Relaxed point defects in CdZnSn2Sb4 (I-4)

Each is one defect in a periodic cell, named by the atoms that it adds and removes. Nearby atoms may have rearranged, and its site needn't be the most stable one. Unless it was free, the lattice is the bulk crystal's, which may come from another functional.

One interstitial B atom (BCd6Sb24Sn12Zn6, charge +1), relaxed in r2SCAN+rVV10:
49
Lattice="3.1973 -9.5919 -6.3951 3.1973 9.5919 -6.3951 9.5919 -3.1973 6.3951" pbc="T T T"
B 6.148 -3.553 -9.859
Zn 7.341 -2.481 -8.629
Sb 4.802 -4.706 -8.387
Sb 4.928 1.67 -8.134
Sb 8.781 -0.858 -7.319
Sn 6.256 -6.412 -6.607
Sn 12.717 -0.03 -6.483
Cd 9.527 3.103 -6.44
Sn 6.202 6.373 -6.381
Cd 9.575 -3.439 -6.301
Sn 6.317 0.078 -6.318
Sb 4.569 -7.897 -4.866
Sb 4.629 -1.643 -4.862
Sb 7.893 -4.994 -4.789
Sb 11.164 -1.687 -4.764
Sb 4.403 4.788 -4.776
Sb 14.562 -5.18 -4.708
Sb 7.957 1.613 -4.65
Sn 6.502 -9.338 -3.374
Zn 9.687 -6.38 -3.391
Zn 3.191 -6.323 -3.261
Zn 3.166 -0.066 -3.341
Zn 9.573 -0.075 -3.334
Sn 12.931 -3.307 -3.217
Sn 6.294 -3.244 -3.23
Sn 6.262 3.282 -3.146
Sb 11.094 -4.888 -1.784
Sb 1.63 -1.522 -1.75
Sb 8.009 -1.537 -1.774
Sb 11.095 1.463 -1.828
Sb 11.086 -11.351 -1.659
Sb 8.185 -7.742 -1.736
Sb 4.635 1.446 -1.744
Sb 8.056 4.896 -1.675
Sb 4.635 -4.894 -1.603
Cd 12.739 -6.461 -0.196
Cd 12.677 -0.126 -0.181
Sn 9.492 -3.269 -0.135
Cd 6.271 -0.119 -0.118
Sn 9.57 3.08 -0.103
Cd 12.733 6.232 -0.007
Sb 11.253 -8.095 1.542
Sb 11.207 -1.784 1.515
Sb 7.829 1.546 1.5
Sb 7.818 -4.762 1.572
Sb 4.775 -1.718 1.631
Sn 9.508 -0.14 3.044
Sn 9.575 -6.395 3.069
Zn 6.375 -3.193 3.138

One interstitial B atom (BCd6Sb24Sn12Zn6, charge +2, atomic moments summing to 0.5 μB), loosely relaxed in r2SCAN+rVV10:
49
Lattice="3.1973 -9.5919 -6.3951 3.1973 9.5919 -6.3951 9.5919 -3.1973 6.3951" pbc="T T T"
B 6.047 -3.624 -9.957
Zn 7.303 -2.602 -8.726
Sb 4.79 -4.707 -8.376
Sb 4.947 1.685 -8.132
Sb 8.67 -0.951 -7.421
Sn 6.277 -6.405 -6.598
Cd 9.534 3.119 -6.439
Sn 6.224 6.374 -6.423
Cd 9.618 -3.407 -6.254
Sn 6.32 0.111 -6.285
Sb 4.588 -7.906 -4.876
Sb 7.896 -4.966 -4.786
Sb 4.637 -1.622 -4.843
Sb 4.415 4.804 -4.787
Sb 14.527 -5.178 -4.732
Sb 11.18 -1.613 -4.734
Sb 7.973 1.646 -4.642
Sn 6.517 -9.339 -3.381
Zn 9.646 -6.363 -3.368
Zn 3.204 -6.336 -3.282
Zn 3.188 -0.05 -3.312
Zn 9.556 -0.034 -3.303
Sn 12.912 -3.289 -3.206
Sn 6.3 -3.227 -3.223
Sn 6.267 3.292 -3.13
Sb 11.097 -4.888 -1.782
Sb 1.632 -1.519 -1.759
Sb 8.016 -1.526 -1.756
Sb 11.121 1.474 -1.8
Sb 11.094 -11.364 -1.651
Sb 8.169 -7.759 -1.721
Sb 4.659 1.457 -1.725
Sb 8.065 4.917 -1.668
Sb 4.649 -4.907 -1.622
Cd 12.755 -6.428 -0.182
Cd 12.665 -0.162 -0.182
Sn 9.544 -9.613 -0.091
Sn 9.508 -3.261 -0.134
Cd 6.264 -0.141 -0.105
Sn 9.527 3.05 -0.111
Cd 12.747 6.222 -0.007
Sb 11.274 -8.093 1.534
Sb 7.795 1.547 1.529
Sb 7.842 -4.763 1.574
Sb 11.217 -1.784 1.551
Sb 4.774 -1.742 1.648
Sn 9.486 -0.146 3.036
Sn 9.594 -6.404 3.061
Zn 6.397 -3.207 3.128

One interstitial C atom (CCd6Sb24Sn12Zn6, charge +4), relaxed in r2SCAN+rVV10:
49
Lattice="3.1973 -9.5919 -6.3951 3.1973 9.5919 -6.3951 9.5919 -3.1973 6.3951" pbc="T T T"
Cd 6.441 0.05 -12.677
Sn 9.567 -0.056 -9.563
Zn 6.259 -3.181 -9.535
Zn 6.401 3.171 -9.543
Sb 7.763 -1.627 -8.053
Sb 4.753 1.68 -8.129
Sb 4.827 -4.769 -8.029
Sn 6.362 -6.398 -6.363
Cd 9.471 -3.053 -6.429
Sn 6.346 0.124 -6.385
Cd 3.618 3.445 -6.376
Sn 12.82 0.032 -6.316
Sb 8.048 -4.808 -4.811
Sb 4.674 -1.524 -4.843
Sb 11.052 -1.493 -4.766
Sb 4.751 -7.909 -4.651
Sb 14.464 -4.792 -4.681
Sb 8.08 1.605 -4.735
Sb 4.801 5.144 -4.647
Sn 6.244 -3.278 -3.272
Zn 9.386 -0.154 -3.273
Sn 12.64 -3.21 -3.227
Sn 6.375 3.273 -3.24
Sn 12.911 3.089 -3.071
Zn 9.159 -6.191 -2.963
Zn 3.482 -0.175 -3.001
Sb 11.081 -5.005 -1.713
Sb 7.934 -1.653 -1.706
Sb 7.923 5.088 -1.744
Sb 7.997 -8.002 -1.581
Sb 4.702 -4.928 -1.582
Sb 1.666 -1.432 -1.591
Sb 10.834 1.435 -1.579
Sb 4.781 1.612 -1.621
Sb 11.019 -11.401 -1.504
Sn 9.502 -3.333 -0.098
Cd 6.42 0.018 -0.074
Sn 9.558 3.548 -0.129
Cd 12.74 -6.431 -0.025
Cd 6.47 -6.327 0.05
Sn 3.332 -3.061 0.002
C 10.556 0.33 0.296
Sb 8.79 1.138 1.15
Sb 11.215 -1.483 1.344
Sb 11.359 -8.085 1.709
Sb 4.999 -1.551 1.693
Sb 7.969 -4.79 1.809
Zn 6.418 -3.178 3.158
Sn 9.668 -0.297 3.467

One interstitial C atom (CCd6Sb24Sn12Zn6), loosely relaxed in r2SCAN+rVV10:
49
Lattice="3.1973 -9.5919 -6.3951 3.1973 9.5919 -6.3951 9.5919 -3.1973 6.3951" pbc="T T T"
Zn 6.388 -3.067 -9.728
Sn 9.759 -0.609 -9.21
Sb 4.663 -4.42 -8.241
Sb 5.053 1.75 -8.209
Sb 7.769 -1.945 -7.772
Cd 3.305 3.207 -6.498
Sn 5.911 -6.119 -6.428
Sn 6.339 0.038 -6.351
Sn 12.738 0.044 -6.35
Cd 9.466 3.218 -6.418
Cd 3.176 -9.036 -6.261
Cd 9.579 -3.375 -6.165
Sb 5.883 -9.098 -5.274
C 4.642 -7.383 -5.159
Sb 14.533 -4.629 -4.798
Sb 4.704 4.907 -4.758
Sb 7.871 -4.992 -4.67
Sb 4.62 -1.502 -4.712
Sb 11.06 -1.526 -4.685
Sb 8.005 1.581 -4.659
Zn 3.547 -6.697 -3.667
Zn 9.492 -6.477 -3.178
Sn 6.357 -3.149 -3.169
Zn 9.535 0.03 -3.168
Sn 12.775 -3.158 -3.138
Zn 3.174 0.056 -3.131
Sn 6.291 3.231 -3.094
Zn 9.797 6.121 -3.128
Sb 4.646 -4.938 -1.799
Sb 11.061 -11.171 -1.723
Sb 10.96 -4.811 -1.675
Sb 11.128 1.521 -1.66
Sb 7.93 -8.003 -1.642
Sb 7.948 -1.407 -1.598
Sb 8.053 4.902 -1.595
Sb 1.634 -1.387 -1.5
Sb 4.495 1.666 -1.475
Cd 12.601 -6.3 0.014
Sn 3.248 -3.221 -0.024
Sn 9.52 -3.099 0.023
Sn 9.676 3.273 0.005
Cd 6.253 0.096 0.08
Sb 8.019 -4.885 1.629
Sb 11.317 -1.623 1.629
Sb 7.9 1.759 1.611
Sb 11.361 -8.157 1.699
Sb 5.122 -1.934 1.728
Sn 9.572 0.07 3.109
Sn 9.73 -6.436 3.266

One interstitial C atom (CCd6Sb24Sn12Zn6, charge -2), loosely relaxed in r2SCAN+rVV10:
49
Lattice="3.1973 -9.5919 -6.3951 3.1973 9.5919 -6.3951 9.5919 -3.1973 6.3951" pbc="T T T"
Zn 6.55 -3.108 -9.727
Sn 9.633 -0.076 -9.542
Sb 4.755 -4.287 -8.214
Sb 5.103 1.751 -8.113
Sb 7.952 -1.716 -7.959
Cd 3.287 3.263 -6.504
Cd 9.738 -3.204 -6.39
Sn 6.302 6.382 -6.395
Sn 6.425 0.016 -6.314
Cd 9.721 3.18 -6.269
Sn 5.981 -5.734 -6.152
Sb 4.909 -8.663 -5.354
C 4.357 -6.602 -4.994
Sb 14.4 -4.893 -4.753
Sb 11.17 -1.452 -4.758
Sb 8.051 1.61 -4.663
Sb 4.779 4.773 -4.683
Sb 8.088 -4.645 -4.61
Sb 4.627 -1.377 -4.61
Zn 9.538 6.21 -3.262
Sn 12.854 -3.1 -3.182
Zn 9.608 0.065 -3.212
Zn 9.583 -6.279 -3.132
Sn 6.382 -3.004 -3.073
Zn 3.835 -6.52 -3.047
Zn 2.975 0.064 -3.038
Sn 6.134 2.921 -2.909
Sb 11.054 -11.307 -1.863
Sb 1.532 -1.823 -1.885
Sb 11.178 1.554 -1.737
Sb 8.009 4.765 -1.7
Sb 8.114 -7.901 -1.636
Sb 11.026 -4.648 -1.592
Sb 7.95 -1.211 -1.58
Sb 4.9 -4.794 -1.461
Sb 3.895 1.472 -0.946
Cd 12.459 6.01 -0.401
Sn 9.76 -9.608 -0.048
Sn 9.573 3.138 -0.036
Cd 12.661 -6.202 0.063
Sn 9.454 -2.967 0.058
Cd 6.138 0.151 0.14
Sb 11.962 -8.579 1.425
Sb 11.306 -1.536 1.646
Sb 8.035 -4.735 1.723
Sb 4.86 -1.792 1.696
Sb 7.831 1.741 1.693
Sn 9.764 -6.802 2.735
Sn 9.603 0.123 3.215

One interstitial C atom (CCd6Sb24Sn12Zn6, charge -1, atomic moments summing to 0.5 μB), loosely relaxed in r2SCAN+rVV10:
49
Lattice="3.1973 -9.5919 -6.3951 3.1973 9.5919 -6.3951 9.5919 -3.1973 6.3951" pbc="T T T"
Zn 6.429 -3.052 -9.745
Sn 9.868 -0.531 -9.222
Sb 4.715 -4.415 -8.22
Sb 5.054 1.741 -8.205
Sb 7.843 -1.9 -7.827
Cd 3.306 3.191 -6.486
Sn 5.874 -6.156 -6.362
Sn 6.349 0.013 -6.361
Sn 12.732 0.029 -6.389
Cd 9.413 3.237 -6.435
Cd 9.568 -3.404 -6.202
Sb 5.855 -9.143 -5.266
C 4.554 -7.412 -5.181
Sb 14.563 -4.615 -4.829
Sb 4.727 4.901 -4.764
Sb 7.876 -5 -4.667
Sb 11.062 -1.553 -4.717
Sb 4.626 -1.491 -4.676
Sb 8.005 1.566 -4.668
Zn 3.534 -6.66 -3.675
Zn 9.527 -6.434 -3.162
Sn 6.367 -3.161 -3.154
Sn 12.793 -3.166 -3.158
Zn 9.558 0.015 -3.193
Zn 9.77 6.036 -3.201
Zn 3.116 0.004 -3.057
Sn 6.25 3.172 -3.087
Sb 10.983 -11.199 -1.814
Sb 4.606 -4.91 -1.798
Sb 10.995 -4.791 -1.653
Sb 11.141 1.505 -1.676
Sb 7.96 -7.931 -1.611
Sb 7.969 -1.404 -1.604
Sb 8.043 4.855 -1.626
Sb 1.533 -1.37 -1.413
Sb 4.454 1.623 -1.411
Cd 12.636 -6.3 0.028
Sn 3.24 -3.171 -0.019
Sn 9.528 -3.09 0.039
Sn 9.696 3.273 -0.01
Cd 6.291 0.108 0.093
Cd 12.648 -12.036 0.192
Sb 8.047 -4.942 1.594
Sb 7.925 1.782 1.622
Sb 11.346 -8.171 1.667
Sb 5.161 -1.93 1.721
Sb 11.325 -1.624 1.668
Sn 9.576 0.083 3.14
Sn 9.765 -6.45 3.259

One interstitial C atom (CCd6Sb24Sn12Zn6, charge +1, atomic moments summing to 0.5 μB), loosely relaxed in r2SCAN+rVV10:
49
Lattice="3.1973 -9.5919 -6.3951 3.1973 9.5919 -6.3951 9.5919 -3.1973 6.3951" pbc="T T T"
Zn 6.355 3.195 -9.575
Sn 9.536 -0.091 -9.543
Zn 6.395 -3.219 -8.923
Sb 4.92 1.556 -8.083
Sb 4.76 -4.827 -7.777
Sb 8.054 -1.687 -7.734
Sn 12.742 -0.06 -6.397
Cd 9.51 3.116 -6.381
Sn 6.386 -6.516 -6.266
Sn 6.404 0.024 -6.278
Cd 9.725 -3.326 -6.218
Sb 14.588 -5.009 -5.23
Sb 4.392 4.922 -5.231
Sb 8.061 -4.927 -4.669
Sb 4.697 -1.54 -4.709
Sb 4.647 -8.002 -4.649
Sb 11.235 -1.656 -4.629
Sb 7.951 1.633 -4.607
C 3.086 6.343 -4.448
Zn 9.524 -0.09 -3.286
Sn 6.14 3.412 -3.251
Sn 12.981 -3.44 -3.244
Sn 6.375 -3.224 -3.186
Zn 3.253 0.057 -3.224
Zn 9.545 -6.449 -3.134
Sb 1.67 -1.477 -1.801
Sb 11.052 1.464 -1.819
Sb 11.067 -11.256 -1.739
Sb 4.701 -4.918 -1.656
Sb 11.122 -4.925 -1.671
Sb 8.037 -1.522 -1.656
Sb 8.004 4.923 -1.74
Sb 7.998 -7.966 -1.626
Sb 4.727 1.542 -1.64
Cd 12.575 -0.262 -0.283
Cd 0.111 0.15 -0.2
Sn 9.425 3.055 -0.201
Sn 3.184 -3.119 -0.137
Sn 9.599 -3.21 -0.038
Cd 6.376 -0.017 0.004
Cd 12.678 -6.363 0.109
Sb 7.874 -4.754 1.565
Sb 4.827 -1.691 1.648
Sb 11.222 -8.124 1.668
Sb 11.251 -1.686 1.663
Sb 7.861 1.662 1.674
Sn 9.552 -6.392 3.125
Zn 6.399 -3.232 3.113
Sn 9.608 0.036 3.184

One interstitial C atom (CCd6Sb24Sn12Zn6, charge +3, atomic moments summing to 0.5 μB), loosely relaxed in r2SCAN+rVV10:
49
Lattice="3.1973 -9.5919 -6.3951 3.1973 9.5919 -6.3951 9.5919 -3.1973 6.3951" pbc="T T T"
Sn 9.573 -0.036 -9.572
Zn 6.268 -3.176 -9.54
Zn 6.398 3.177 -9.543
Sb 7.787 -1.62 -8.059
Sb 4.749 1.703 -8.105
Sb 4.868 -4.754 -7.994
Cd 9.5 -3.065 -6.451
Sn 6.384 -6.415 -6.353
Sn 6.343 0.114 -6.4
Cd 3.26 -9.572 -6.321
Sn 12.811 0.034 -6.312
Cd 3.546 3.442 -6.344
Sb 8.067 -4.811 -4.825
Sb 4.693 -1.536 -4.845
Sb 11.04 -1.495 -4.769
Sb 4.73 -7.916 -4.667
Sb 14.477 -4.776 -4.671
Sb 8.066 1.597 -4.747
Sb 4.807 5.148 -4.664
Sn 6.296 -3.261 -3.274
Zn 9.39 -0.142 -3.273
Sn 12.655 -3.188 -3.224
Sn 6.369 3.262 -3.238
Zn 3.415 -0.068 -3.144
Sn 12.88 3.069 -3.052
Zn 9.183 -6.172 -2.961
Sb 11.098 -4.98 -1.698
Sb 7.958 -1.658 -1.69
Sb 1.679 -1.422 -1.665
Sb 7.946 5.033 -1.725
Sb 8.006 -7.982 -1.583
Sb 4.698 -4.897 -1.613
Sb 10.807 1.409 -1.567
Sb 4.755 1.584 -1.645
Sb 11.02 -11.387 -1.502
Sn 9.509 -3.336 -0.051
Cd 6.423 0.019 -0.071
Sn 9.566 3.508 -0.062
Cd 12.747 -6.433 -0.02
Cd 6.436 -6.319 0.033
Sn 3.329 -3.029 -0.028
C 10.575 0.28 0.32
Sb 8.759 1.097 1.157
Sb 11.194 -1.528 1.425
Sb 11.349 -8.078 1.706
Sb 4.998 -1.56 1.697
Sb 7.956 -4.819 1.81
Zn 6.416 -3.201 3.173
Sn 9.653 -0.228 3.495

One interstitial C atom (CCd16Sb64Sn32Zn16, charge +2), relaxed in r2SCAN+rVV10:
129
Lattice="12.7891 12.7891 0 -12.7891 12.7891 0 0 12.7891 12.7902" pbc="T T T"
Cd 0.028 6.375 0.011
Sn -3.195 9.572 -0.001
Sn 3.209 9.568 0.003
Cd -6.425 12.756 0.026
Cd 0.022 12.778 0.021
Cd 6.459 12.787 0.025
Sn -9.551 15.963 0.006
Sn -3.217 15.957 0.001
Sn 3.222 15.968 0.015
Sn 9.584 15.952 0.025
Cd 6.361 19.147 0.036
Cd -6.354 19.183 0.019
Sb 1.294 20.949 1.238
Sb -1.217 23.795 1.18
Sb -1.507 4.719 1.642
Sb -4.893 8.045 1.642
Sb -7.963 11.078 1.646
Sb -1.515 11.117 1.641
Sb 4.891 11.131 1.628
Sb 1.51 8.057 1.666
Sb 8.009 14.356 1.727
Sb -11.272 14.496 1.703
Sb -4.922 14.45 1.666
Sb 1.505 14.469 1.673
Sb -7.872 17.516 1.658
Sb -1.524 17.482 1.676
Sb 4.789 17.58 1.71
Sb -4.835 20.886 1.672
C 0.04 22.395 2.025
Sn 2.998 19.324 3.147
Sn -2.974 25.376 3.123
Zn -0.008 3.248 3.223
Sn -3.192 6.393 3.183
Zn -6.393 9.579 3.16
Zn 0.002 9.606 3.177
Zn 6.387 9.629 3.173
Sn -3.209 12.782 3.179
Sn 3.206 12.79 3.186
Zn -6.374 16.012 3.219
Zn 0.007 15.984 3.221
Zn 6.409 15.984 3.161
Sn -9.577 19.179 3.188
Sn -3.162 19.201 3.22
Sn 3.171 25.552 3.215
Zn 0.031 22.394 3.949
Sb -1.514 8.085 4.71
Sb -4.883 11.085 4.706
Sb 1.546 11.088 4.716
Sb -7.908 14.46 4.714
Sb -1.539 14.472 4.724
Sb 4.901 14.474 4.708
Sb -11.227 17.484 4.742
Sb -4.825 17.491 4.748
Sb 1.515 17.515 4.741
Sb 7.928 17.482 4.712
Sb -7.876 20.861 4.708
Sb 4.835 20.878 4.683
Sb -4.809 23.859 4.697
Sb -1.492 27.219 4.709
Sb -1.629 20.774 5.03
Sb 1.683 23.986 5.065
Cd -3.211 9.572 6.347
Cd 3.242 9.593 6.342
Sn 0.005 12.776 6.349
Cd 9.577 15.921 6.325
Cd 3.256 16.021 6.332
Sn 6.332 19.139 6.333
Sn -6.321 25.578 6.339
Sn 0.005 6.381 6.358
Cd -9.572 15.953 6.379
Cd -3.181 15.972 6.407
Sn -6.377 19.165 6.39
Sn 6.388 25.548 6.381
Sn 0.016 19.079 6.527
Cd 3.328 22.279 6.544
Cd -3.305 22.438 6.537
Sn -0.025 25.65 6.521
Sb -1.718 11.272 7.993
Sb -4.718 14.307 8.023
Sb 1.679 14.374 7.954
Sb -8.076 17.629 8.033
Sb -11.069 20.706 7.973
Sb 8.035 20.698 7.962
Sb -8.041 24.068 7.984
Sb -1.681 30.39 7.98
Sb -1.731 17.609 8.141
Sb 4.684 17.658 8.074
Sb -4.736 20.672 8.111
Sb 1.686 20.685 8.114
Sb -1.703 24.066 8.125
Sb 4.734 24.066 8.118
Sb -4.685 27.103 8.05
Sb 1.717 27.151 8.108
Zn 3.278 12.915 9.426
Zn 9.508 19.093 9.425
Sn 0.011 9.6 9.464
Zn -9.57 19.205 9.526
Zn -3.202 12.79 9.551
Sn -6.384 15.979 9.592
Sn 0.018 15.964 9.604
Sn 6.404 15.987 9.58
Zn 3.211 19.184 9.647
Sn -6.393 22.415 9.585
Sn 0.007 22.386 9.629
Sn 6.42 22.359 9.595
Zn -3.202 25.608 9.644
Zn 3.211 25.604 9.633
Sn -0.002 28.802 9.611
Zn -3.2 19.187 9.66
Sb -11.049 24.125 10.907
Sb -1.68 33.418 10.91
Sb -1.696 14.295 11.111
Sb -8.022 20.658 11.087
Sb 8.089 24.069 11.11
Sb -8.037 27.069 11.122
Sb -4.71 30.468 11.125
Sb 1.746 30.462 11.108
Sb 1.69 17.647 11.156
Sb -4.738 17.658 11.173
Sb -1.644 20.678 11.161
Sb 4.763 20.68 11.159
Sb -4.726 24.076 11.16
Sb 1.694 24.072 11.152
Sb -1.638 27.09 11.162
Sb 4.775 27.072 11.167
Cd 0.256 12.987 12.56
Sn 9.584 22.229 12.601
Sn -9.55 22.469 12.575
Cd -0.208 31.768 12.569

One interstitial Co atom (Cd6CoSb24Sn12Zn6, charge +3, atomic moments summing to 3.1 μB), loosely relaxed in r2SCAN+rVV10:
49
Lattice="3.1973 -9.5919 -6.3951 3.1973 9.5919 -6.3951 9.5919 -3.1973 6.3951" pbc="T T T"
Cd 6.41 -0.06 -12.733
Zn 6.487 -3.2 -9.616
Sn 9.593 -0.004 -9.557
Sb 4.938 -4.795 -8.145
Sb 4.903 1.734 -8.062
Sb 7.897 -1.68 -8.034
Cd 9.581 -3.208 -6.423
Sn 6.366 0.019 -6.376
Cd 9.585 3.195 -6.392
Sn 6.387 -6.425 -6.3
Sb 4.685 -1.553 -4.769
Sb 11.045 -1.48 -4.808
Sb 4.711 4.867 -4.799
Sb 4.665 -7.958 -4.683
Sb 14.324 -4.952 -4.677
Sb 8.078 -4.824 -4.736
Sb 8.063 1.552 -4.74
Zn 9.519 -6.379 -3.21
Zn 3.211 -6.335 -3.212
Sn 6.387 -3.169 -3.18
Sn 12.76 -3.051 -3.225
Zn 3.214 -0.043 -3.167
Zn 9.552 0.014 -3.216
Sn 6.347 3.208 -3.208
Co 12.777 -6.414 -3.002
Sb 4.738 -4.881 -1.654
Sb 11.061 -4.782 -1.746
Sb 11.157 1.477 -1.742
Sb 8.045 4.901 -1.714
Sb 11.107 -11.325 -1.592
Sb 8.087 -7.895 -1.648
Sb 1.677 -1.517 -1.615
Sb 8.083 -1.493 -1.636
Sb 4.703 1.526 -1.637
Sn 9.596 3.166 -0.156
Cd 12.802 -6.372 -0.107
Sn 9.613 -9.566 0.014
Sn 3.243 -3.182 0.014
Cd 6.379 0.023 0.015
Cd 12.787 0.007 -0.031
Sn 9.552 -3.186 0.08
Sb 11.334 -8.022 1.604
Sb 11.368 -1.717 1.63
Sb 7.896 -4.768 1.682
Sb 4.915 -1.644 1.691
Sb 8.026 1.714 1.715
Sn 9.656 -6.39 3.186
Zn 6.418 -3.185 3.202
Sn 9.636 -0.151 3.191

One interstitial Co atom (Cd6CoSb24Sn12Zn6, charge +1, atomic moments summing to 1.9 μB), loosely relaxed in r2SCAN+rVV10:
49
Lattice="3.1973 -9.5919 -6.3951 3.1973 9.5919 -6.3951 9.5919 -3.1973 6.3951" pbc="T T T"
Zn 6.679 -3.111 -9.598
Sb 5.08 -4.703 -8.115
Sb 8.005 -1.575 -7.988
Sb 4.899 1.803 -8.044
Cd 9.567 -3.257 -6.39
Sn 6.341 0.04 -6.398
Sn 6.309 -6.493 -6.323
Cd 15.867 -3.436 -6.2
Sb 8.064 -4.92 -4.752
Sb 4.668 -1.543 -4.76
Sb 11.052 -1.472 -4.824
Sb 8.054 1.547 -4.752
Sb 4.719 4.866 -4.813
Sb 4.613 -8.019 -4.681
Sb 14.207 -5.107 -4.5
Zn 9.706 -6.322 -3.25
Sn 6.469 -9.512 -3.175
Zn 3.241 -6.316 -3.218
Sn 6.429 -3.174 -3.239
Sn 12.797 -3.002 -3.234
Zn 3.204 0.002 -3.174
Zn 9.587 0.036 -3.242
Sn 6.392 3.241 -3.222
Co 12.447 -6.824 -2.92
Sb 8.172 -7.809 -1.681
Sb 4.785 -4.856 -1.673
Sb 11.135 -4.702 -1.701
Sb 8.1 -1.493 -1.679
Sb 11.149 1.527 -1.731
Sb 4.714 1.552 -1.659
Sb 8.064 4.956 -1.714
Sb 1.649 -1.479 -1.595
Sb 11.195 -11.297 -1.548
Cd 12.835 -6.382 -0.133
Cd 6.286 -0.116 -0.078
Sn 9.516 3.16 -0.138
Sn 9.611 -9.553 -0.028
Cd 6.411 -6.414 -0.019
Sn 3.233 -3.194 -0.033
Cd 12.724 0.017 -0.008
Sn 9.531 -3.182 0.059
Sb 11.33 -8.023 1.596
Sb 7.867 1.585 1.555
Sb 7.879 -4.751 1.685
Sb 4.874 -1.689 1.705
Sb 11.293 -1.68 1.658
Sn 9.663 -6.364 3.168
Zn 6.485 -3.13 3.217
Sn 9.665 -0.018 3.249

One interstitial Co atom (Cd6CoSb24Sn12Zn6, charge -1, atomic moments summing to 1.8 μB), loosely relaxed in r2SCAN+rVV10:
49
Lattice="3.1973 -9.5919 -6.3951 3.1973 9.5919 -6.3951 9.5919 -3.1973 6.3951" pbc="T T T"
Zn 6.364 -3.177 -9.622
Sb 7.88 -1.645 -8.088
Sb 4.805 1.742 -8.095
Sb 4.863 -4.674 -8.049
Sn 6.327 0.039 -6.451
Sn 6.419 -6.344 -6.405
Cd 9.517 -3.205 -6.44
Cd 3.173 3.167 -6.315
Sb 11.132 -1.536 -4.875
Sb 8.047 1.636 -4.903
Sb 4.717 -7.902 -4.776
Sb 14.483 -4.804 -4.77
Sb 4.694 4.897 -4.757
Sb 8.121 -4.89 -4.71
Sb 4.832 -1.633 -4.741
Zn 9.572 0.054 -3.53
Zn 3.155 -6.388 -3.279
Sn 6.399 -9.584 -3.241
Zn 9.595 -6.447 -3.174
Sn 12.751 -3.172 -3.227
Sn 6.396 3.216 -3.235
Zn 3.404 -0.206 -3.092
Sn 6.562 -3.168 -3.026
Sn 12.596 3.016 -2.997
Sb 11.126 -11.274 -1.694
Sb 4.672 -4.876 -1.741
Sb 11.093 -4.853 -1.675
Sb 1.647 -1.56 -1.719
Sb 4.738 1.55 -1.66
Sb 8.038 4.969 -1.738
Sb 8.033 -7.904 -1.646
Sb 8.265 -1.164 -1.58
Sb 10.665 1.115 -1.361
Cd 6.416 -6.233 -0.074
Sn 3.183 -3.192 -0.052
Cd 0.06 0.016 -0.067
Sn 9.661 -9.537 -0.039
Cd 12.752 -6.353 -0.002
Sn 9.579 -3.162 0.01
Sn 9.535 3.306 -0.029
Cd 6.359 0.092 0.058
Co 9.658 -0.406 0.576
Sb 4.883 -1.672 1.616
Sb 11.247 -7.986 1.682
Sb 7.975 -4.739 1.681
Sb 11.462 -1.871 1.746
Sb 7.99 1.676 1.677
Zn 6.439 -3.18 3.112
Sn 9.709 -0.07 3.205

One interstitial Co atom (Cd6CoSb24Sn12Zn6, charge -3), relaxed in r2SCAN+rVV10:
49
Lattice="3.1973 -9.5919 -6.3951 3.1973 9.5919 -6.3951 9.5919 -3.1973 6.3951" pbc="T T T"
Zn 6.172 -3.191 -9.624
Sn 9.484 -0.008 -9.559
Sb 7.817 -1.767 -8.049
Sb 4.897 1.826 -7.966
Sb 4.652 -4.49 -7.926
Sn 6.386 -6.271 -6.476
Cd 9.613 -3.215 -6.404
Sn 6.375 0.022 -6.393
Cd 9.559 3.28 -6.251
Sn 6.321 6.371 -6.336
Sb 4.725 -7.86 -4.784
Sb 14.469 -4.755 -4.807
Sb 11.071 -1.484 -4.754
Sb 8.025 -4.777 -4.69
Sb 8.049 1.527 -4.683
Sb 4.685 -1.368 -4.599
Sb 4.614 4.882 -4.628
Co 13.176 -6.846 -3.91
Zn 3.239 -6.37 -3.188
Sn 12.851 -3.086 -3.193
Zn 9.513 -0.049 -3.177
Sn 12.688 3.205 -3.177
Zn 9.349 -6.384 -3.145
Sn 6.405 -3.077 -3.127
Zn 3.213 0.183 -3.075
Sn 6.363 3.194 -3.138
Sb 11.725 -5.563 -2.308
Sb 11.177 -11.142 -1.747
Sb 1.683 -1.532 -1.682
Sb 11.107 1.425 -1.671
Sb 7.921 -7.907 -1.569
Sb 4.725 -4.839 -1.614
Sb 8.123 4.871 -1.644
Sb 8.25 -1.659 -1.503
Sb 4.818 1.497 -1.466
Sn 9.97 -3.614 -0.21
Sn 9.592 -9.568 -0.021
Cd 6.533 -0.166 0.05
Sn 9.607 3.115 -0.027
Cd 12.72 -0.028 0.134
Cd 12.63 -6.163 0.271
Sb 7.969 -4.604 1.641
Sb 7.711 1.789 1.647
Sb 11.225 -8.052 1.726
Sb 11.205 -1.791 1.665
Sb 4.827 -1.67 1.707
Sn 9.683 0.173 3.039
Zn 6.418 -3.157 3.224
Cd 9.628 -3.127 6.286
